Relaxed structures from a DFT study of gaseous SiOI2; name: diiodooxosilicon

They can include metastable forms and fragments. An ion may have rearranged or come apart. Learned potentials proposed many of the starting structures.

The neutral form of SiOI2 (2 I, 1 O and 1 Si atoms, singlet), relaxed in ωB97X-D3(BJ):
4
pbc="F F F"
Si 0.061 0.177 -0.231
O 0.373 1.069 -1.409
I 1.585 -0.344 1.509
I -2.019 -0.902 0.13

The cation of SiOI2 (2 I, 1 O and 1 Si atoms, charge +1, doublet), relaxed in ωB97X-D3(BJ):
4
pbc="F F F"
Si 0.015 0.045 -0.056
O 0.326 1.083 -1.249
I 1.759 -0.271 1.409
I -2.1 -0.857 -0.104

The anion of SiOI2 (2 I, 1 O and 1 Si atoms, charge -1, doublet), relaxed in ωB97X-D3(BJ):
4
pbc="F F F"
Si -0.067 0.607 -0.069
O 0.41 0.895 -1.503
I 1.682 -0.47 1.459
I -2.025 -1.032 0.113
